Relaxed structures from a DFT study of CH4 adsorbed on Si0.5Ge0.5(100), with OH on each dimer's Si and H on its Ge, on alternate sides of the row

They can include metastable forms and reference structures, such as a clean host or a free molecule. Learned potentials proposed many of the starting structures, and made any amorphous part.

A slab (CGe28H28O4Si28), relaxed in r2SCAN+rVV10 with the first 32 atoms held:
89
Lattice="11.0667 0 0 0 11.0667 0 0 0 28" pbc="T T F"
H 3.598 0.842 5.015
H 9.121 0.841 5.006
H 4.704 1.916 5.021
H 10.257 1.954 5.036
H 0.807 3.582 5.037
H 6.372 3.599 5.017
H 1.93 4.685 5.029
H 7.483 4.721 5.046
H 9.133 6.326 5.044
H 3.584 6.371 5
H 4.724 7.489 5.036
H 10.237 7.505 5.044
H 0.831 9.102 5.049
H 6.342 9.119 5.042
H 1.928 10.234 5.017
H 7.467 10.225 5.018
Ge 2.767 0 5.959
Ge 8.3 0 5.959
Si 0 2.767 5.959
Ge 5.533 2.767 5.959
Ge 2.767 5.533 5.959
Si 8.3 5.533 5.959
Si 0 8.3 5.959
Si 5.533 8.3 5.959
Si 1.383 1.383 7.343
Ge 6.917 1.383 7.343
Si 4.15 4.15 7.343
Ge 9.683 4.15 7.343
Si 1.383 6.917 7.343
Si 6.917 6.917 7.343
Ge 4.15 9.683 7.343
Ge 9.683 9.683 7.343
Si 2.723 2.809 8.675
Si 0.049 5.516 8.703
Ge 5.536 5.529 8.722
Ge 2.754 8.274 8.741
Si 8.258 8.305 8.688
Si 5.546 11.053 8.715
Ge 0.002 0.041 8.761
Ge 8.333 2.738 8.786
Ge 4.116 1.391 9.991
Ge 9.666 6.904 9.989
Si 1.366 4.132 10.133
Si 6.936 4.158 10.063
Si 1.398 9.694 10.061
Si 9.72 1.397 10.223
Ge 4.16 6.912 10.217
Ge 6.904 9.671 10.162
Ge 5.531 2.782 11.381
Si 8.29 5.535 11.357
Ge 11.053 8.322 11.38
Si 2.772 11.052 11.359
Si 0.037 2.767 11.572
Ge 2.724 5.492 11.621
Si 5.535 8.305 11.623
Ge 8.34 11.063 11.625
Si 1.45 1.286 12.811
Si 6.981 6.841 12.816
Si 4.083 9.756 12.834
Ge 6.837 1.433 12.932
Ge 9.649 4.238 12.86
Si 9.764 9.616 12.915
Ge 4.214 4.085 12.972
Ge 1.288 6.979 12.95
Si 5.014 0.422 14.109
Ge 3.267 2.15 14.133
Ge 7.777 3.33 14.148
Si 6.063 5.094 14.118
Ge 8.773 7.788 14.106
Ge 2.259 8.886 14.126
Si 0.487 10.603 14.08
Si 10.504 6.066 14.162
H 8.339 8.143 15.539
H 2.833 2.458 15.581
H 8.172 2.987 15.598
H 2.663 8.551 15.572
O 5.384 10.934 15.628
O 0.002 11.05 15.603
O 5.64 5.564 15.653
H 2.632 5.262 15.85
O 10.749 5.719 15.758
H 0.554 5.412 16.024
H 0.636 0.482 16.125
H 6.202 6.229 16.061
H 5.957 0.423 16.163
C 2.61 5.197 16.939
H 1.884 4.452 17.268
H 3.602 4.896 17.265
H 2.364 6.17 17.36

A slab (CGe28H28O4Si28), relaxed in r2SCAN+rVV10 with the first 32 atoms held:
89
Lattice="11.0667 0 0 0 11.0667 0 0 0 28" pbc="T T F"
H 3.598 0.842 5.015
H 9.121 0.841 5.006
H 4.704 1.916 5.021
H 10.257 1.954 5.036
H 0.807 3.582 5.037
H 6.372 3.599 5.017
H 1.93 4.685 5.029
H 7.483 4.721 5.046
H 9.133 6.326 5.044
H 3.584 6.371 5
H 4.724 7.489 5.036
H 10.237 7.505 5.044
H 0.831 9.102 5.049
H 6.342 9.119 5.042
H 1.928 10.234 5.017
H 7.467 10.225 5.018
Ge 2.767 0 5.959
Ge 8.3 0 5.959
Si 0 2.767 5.959
Ge 5.533 2.767 5.959
Ge 2.767 5.533 5.959
Si 8.3 5.533 5.959
Si 0 8.3 5.959
Si 5.533 8.3 5.959
Si 1.383 1.383 7.343
Ge 6.917 1.383 7.343
Si 4.15 4.15 7.343
Ge 9.683 4.15 7.343
Si 1.383 6.917 7.343
Si 6.917 6.917 7.343
Ge 4.15 9.683 7.343
Ge 9.683 9.683 7.343
Si 2.724 2.809 8.674
Si 0.047 5.518 8.703
Ge 5.539 5.527 8.721
Ge 2.755 8.274 8.742
Si 8.257 8.306 8.688
Si 5.548 11.051 8.714
Ge -0.001 0.042 8.76
Ge 8.333 2.737 8.787
Ge 4.119 1.39 9.988
Ge 9.662 6.905 9.991
Si 1.365 4.132 10.129
Si 6.936 4.156 10.067
Si 1.396 9.696 10.057
Si 9.717 1.395 10.226
Ge 4.167 6.913 10.215
Ge 6.906 9.673 10.166
Ge 5.533 2.775 11.384
Si 8.285 5.539 11.362
Ge 11.049 8.328 11.376
Si 2.771 11.053 11.351
Si 0.037 2.766 11.569
Ge 2.73 5.491 11.608
Si 5.54 8.305 11.627
Ge 8.339 11.063 11.637
Si 1.456 1.291 12.805
Si 6.986 6.843 12.834
Si 4.083 9.762 12.824
Ge 6.833 1.43 12.95
Ge 9.637 4.225 12.854
Ge 1.294 6.981 12.926
Si 9.767 9.616 12.927
Ge 4.211 4.081 12.961
Si 5 0.422 14.119
Ge 3.261 2.16 14.137
Si 6.043 5.095 14.121
Si 10.539 6.026 14.136
Ge 8.803 7.769 14.116
Ge 2.263 8.883 14.112
Si 0.501 10.607 14.073
Ge 7.768 3.337 14.16
H 2.818 2.487 15.577
H 8.18 3.006 15.605
O 5.573 5.547 15.646
H 8.371 8.122 15.553
H 2.66 8.54 15.56
O 5.336 10.921 15.637
O 0.055 11.064 15.607
O 10.889 5.488 15.665
H 0.635 0.629 16.043
H 6.075 0.25 16.108
H 8.335 0.202 16.135
H 6.129 6.19 16.094
H 0.367 6.062 16.211
C 8.132 0.155 17.205
H 7.621 10.292 17.448
H 7.528 1.009 17.516
H 9.084 0.192 17.728

A slab (CGe28H28O4Si28), relaxed in r2SCAN+rVV10 with the first 32 atoms held:
89
Lattice="11.0667 0 0 0 11.0667 0 0 0 28" pbc="T T F"
H 3.598 0.842 5.015
H 9.121 0.841 5.006
H 4.704 1.916 5.021
H 10.257 1.954 5.036
H 0.807 3.582 5.037
H 6.372 3.599 5.017
H 1.93 4.685 5.029
H 7.483 4.721 5.046
H 9.133 6.326 5.044
H 3.584 6.371 5
H 4.724 7.489 5.036
H 10.237 7.505 5.044
H 0.831 9.102 5.049
H 6.342 9.119 5.042
H 1.928 10.234 5.017
H 7.467 10.225 5.018
Ge 2.767 0 5.959
Ge 8.3 0 5.959
Si 0 2.767 5.959
Ge 5.533 2.767 5.959
Ge 2.767 5.533 5.959
Si 8.3 5.533 5.959
Si 0 8.3 5.959
Si 5.533 8.3 5.959
Si 1.383 1.383 7.343
Ge 6.917 1.383 7.343
Si 4.15 4.15 7.343
Ge 9.683 4.15 7.343
Si 1.383 6.917 7.343
Si 6.917 6.917 7.343
Ge 4.15 9.683 7.343
Ge 9.683 9.683 7.343
Si 2.723 2.809 8.674
Si 0.047 5.518 8.703
Ge 5.539 5.527 8.721
Ge 2.755 8.275 8.742
Si 8.257 8.306 8.688
Si 5.548 11.051 8.714
Ge -0.001 0.042 8.76
Ge 8.333 2.737 8.787
Ge 4.118 1.39 9.988
Ge 9.662 6.905 9.991
Si 1.365 4.132 10.129
Si 6.935 4.156 10.067
Si 1.395 9.696 10.057
Si 9.716 1.395 10.226
Ge 4.167 6.914 10.215
Ge 6.906 9.672 10.166
Ge 5.532 2.775 11.384
Si 8.284 5.538 11.362
Ge 11.048 8.329 11.377
Si 2.77 11.053 11.351
Si 0.035 2.766 11.569
Ge 2.729 5.492 11.608
Si 5.54 8.305 11.627
Ge 8.338 11.063 11.637
Si 1.454 1.291 12.804
Si 6.985 6.843 12.834
Si 4.082 9.762 12.824
Ge 9.635 4.225 12.855
Ge 1.293 6.981 12.926
Si 9.766 9.616 12.928
Ge 6.83 1.429 12.95
Ge 4.21 4.082 12.96
Si 4.995 0.424 14.119
Ge 3.258 2.163 14.136
Si 6.042 5.096 14.121
Si 10.538 6.026 14.136
Ge 8.802 7.768 14.116
Ge 2.261 8.883 14.112
Si 0.5 10.608 14.075
Ge 7.766 3.336 14.16
O 0.058 -0.001 15.61
H 2.814 2.489 15.576
H 8.178 3.002 15.606
O 5.573 5.549 15.646
H 8.369 8.119 15.554
H 2.658 8.542 15.56
O 5.326 10.93 15.64
O 10.889 5.489 15.666
H 0.642 0.629 16.043
H 8.341 0.03 16.12
H 6.072 0.252 16.106
H 6.131 6.191 16.093
H 0.369 6.062 16.21
C 8.12 0.071 17.186
H 7.601 0.998 17.432
H 7.516 10.28 17.477
H 9.065 0.047 17.724

A slab (CGe28H28O4Si28), relaxed in r2SCAN+rVV10 with the first 32 atoms held:
89
Lattice="11.0667 0 0 0 11.0667 0 0 0 28" pbc="T T F"
H 3.598 0.842 5.015
H 9.121 0.841 5.006
H 4.704 1.916 5.021
H 10.257 1.954 5.036
H 0.807 3.582 5.037
H 6.372 3.599 5.017
H 1.93 4.685 5.029
H 7.483 4.721 5.046
H 9.133 6.326 5.044
H 3.584 6.371 5
H 4.724 7.489 5.036
H 10.237 7.505 5.044
H 0.831 9.102 5.049
H 6.342 9.119 5.042
H 1.928 10.234 5.017
H 7.467 10.225 5.018
Ge 2.767 0 5.959
Ge 8.3 0 5.959
Si 0 2.767 5.959
Ge 5.533 2.767 5.959
Ge 2.767 5.533 5.959
Si 8.3 5.533 5.959
Si 0 8.3 5.959
Si 5.533 8.3 5.959
Si 1.383 1.383 7.343
Ge 6.917 1.383 7.343
Si 4.15 4.15 7.343
Ge 9.683 4.15 7.343
Si 1.383 6.917 7.343
Si 6.917 6.917 7.343
Ge 4.15 9.683 7.343
Ge 9.683 9.683 7.343
Si 2.723 2.809 8.674
Si 0.048 5.516 8.703
Ge 5.536 5.529 8.72
Ge 2.755 8.275 8.742
Si 8.257 8.305 8.688
Si 5.547 11.051 8.715
Ge 0.001 0.041 8.761
Ge 8.333 2.738 8.787
Ge 4.116 1.391 9.99
Ge 9.664 6.904 9.99
Si 1.367 4.133 10.131
Si 6.934 4.158 10.063
Si 1.398 9.695 10.06
Si 9.718 1.395 10.224
Ge 4.164 6.913 10.217
Ge 6.905 9.67 10.165
Ge 5.53 2.782 11.381
Si 8.28 5.541 11.358
Ge 11.052 8.324 11.378
Si 2.77 11.054 11.358
Si 0.037 2.766 11.569
Ge 2.73 5.49 11.616
Si 5.539 8.301 11.629
Ge 8.341 11.061 11.629
Si 1.454 1.292 12.812
Ge 9.636 4.231 12.847
Si 6.988 6.844 12.838
Si 4.084 9.759 12.831
Ge 6.831 1.429 12.933
Ge 1.288 6.975 12.937
Si 9.764 9.61 12.919
Ge 4.223 4.093 12.973
Si 5.005 0.426 14.112
Ge 3.265 2.164 14.136
Si 6.089 5.078 14.136
Si 10.521 6.029 14.144
Ge 8.795 7.778 14.122
Ge 2.254 8.888 14.115
Si 0.485 10.611 14.076
Ge 7.785 3.313 14.156
H 2.827 2.48 15.581
H 8.187 2.975 15.602
H 8.367 8.143 15.551
H 2.66 8.55 15.563
O 5.371 10.927 15.629
O 0.012 11.056 15.603
O 5.825 5.475 15.724
O 10.845 5.474 15.668
H 2.756 5.393 15.947
H 5.316 6.272 15.897
H 0.586 0.605 16.067
H 5.929 0.418 16.177
H 0.382 5.989 16.21
C 2.704 5.442 17.035
H 2.464 6.457 17.35
H 1.941 4.75 17.387
H 3.668 5.155 17.451
